Relaxed structures from a DFT study of Ru substituting for Al at the Σ3 (111)[1-10] symmetric tilt grain boundary in CsCl-type RuAl

They can include metastable forms and reference structures, such as a clean host or a free molecule. Learned potentials proposed many of the starting structures, and made any amorphous part.

A slab (Al55Ru57, net moment 11.2 μB), relaxed in r2SCAN with the first 20 atoms held:
112
Lattice="8.4373 0 0 4.2186 7.3069 0 0 0 36.33" pbc="T T F"
Al 2.105 2.441 15.773
Al 6.323 2.441 15.773
Al 4.214 6.095 15.773
Al 8.433 6.095 15.773
Ru 2.105 0.006 16.574
Ru 6.323 0.006 16.574
Ru 4.214 3.659 16.574
Ru 8.433 3.659 16.574
Al 4.214 1.224 17.731
Al 8.433 1.224 17.731
Al 6.323 4.877 17.731
Al 10.542 4.877 17.731
Ru 2.105 0.006 18.892
Ru 6.323 0.006 18.892
Ru 4.214 3.659 18.892
Ru 8.433 3.659 18.892
Al 2.105 2.441 19.678
Al 6.323 2.441 19.678
Al 4.214 6.095 19.678
Al 8.433 6.095 19.678
Ru 4.048 3.62 6.49
Ru 8.267 3.62 6.491
Ru 6.489 7.274 6.491
Ru 10.708 7.273 6.49
Al 4.371 1.215 7.216
Al 8.589 1.215 7.216
Al 6.167 4.869 7.216
Al 10.385 4.868 7.217
Ru 2.21 2.452 7.918
Ru 6.428 2.453 7.919
Ru 4.109 6.106 7.918
Ru 8.328 6.106 7.918
Al 2.059 0.01 8.977
Al 6.278 0.01 8.976
Al 4.26 3.664 8.977
Al 8.479 3.664 8.977
Ru 4.206 1.226 9.763
Ru 8.425 1.226 9.763
Ru 6.331 4.88 9.763
Ru 10.55 4.88 9.763
Al 2.102 2.443 10.619
Al 6.321 2.443 10.619
Al 4.217 6.096 10.619
Al 8.435 6.096 10.619
Ru 2.104 0.005 11.483
Ru 6.322 0.005 11.483
Ru 4.215 3.659 11.483
Ru 8.434 3.659 11.483
Al 4.215 1.224 12.384
Al 8.434 1.224 12.383
Al 6.322 4.877 12.383
Al 10.541 4.877 12.383
Ru 2.107 2.442 13.242
Ru 6.325 2.442 13.242
Ru 4.212 6.095 13.242
Ru 8.431 6.095 13.242
Al 2.103 0.006 13.98
Al 6.322 0.006 13.98
Al 4.216 3.659 13.98
Al 8.434 3.659 13.98
Ru 4.213 1.224 15.11
Ru 8.432 1.224 15.111
Ru 6.324 4.877 15.111
Ru 10.543 4.877 15.111
Ru 4.214 1.224 20.356
Ru 8.433 1.225 20.353
Ru 6.324 4.877 20.353
Ru 10.541 4.877 20.353
Al 2.105 0.006 21.483
Al 6.323 0.006 21.483
Al 4.214 3.659 21.483
Al 8.433 3.659 21.484
Ru 2.104 2.442 22.216
Ru 6.324 2.442 22.216
Ru 4.214 6.095 22.212
Ru 8.433 6.095 22.215
Al 4.214 1.224 23.089
Al 8.433 1.221 23.077
Al 6.322 4.878 23.076
Al 10.544 4.878 23.077
Ru 2.115 0.011 23.982
Ru 6.313 0.011 23.982
Ru 4.214 3.648 23.982
Ru 8.433 3.659 23.979
Al 2.12 2.432 24.811
Al 6.308 2.433 24.811
Al 4.214 6.096 24.786
Al 8.433 6.113 24.811
Ru 8.432 1.243 25.69
Ru 6.339 4.868 25.688
Ru 10.526 4.868 25.689
Ru 4.214 1.224 25.826
Al 2.093 0 26.549
Al 6.335 0 26.549
Al 4.214 3.672 26.548
Al 8.433 3.66 26.573
Ru 2.095 2.446 27.38
Ru 6.332 2.446 27.38
Ru 4.214 6.095 27.361
Ru 8.432 6.085 27.38
Al 8.432 1.246 28.24
Al 6.342 4.866 28.239
Al 10.523 4.867 28.239
Ru 4.215 1.221 28.514
Ru 4.214 3.711 29.098
Ru 6.277 7.287 29.1
Ru 10.589 7.286 29.101
Ru 8.432 3.66 29.197
Al 2.17 2.404 29.862
Al 6.258 2.405 29.861
Al 4.215 6.09 29.852
Al 8.432 6.169 29.862
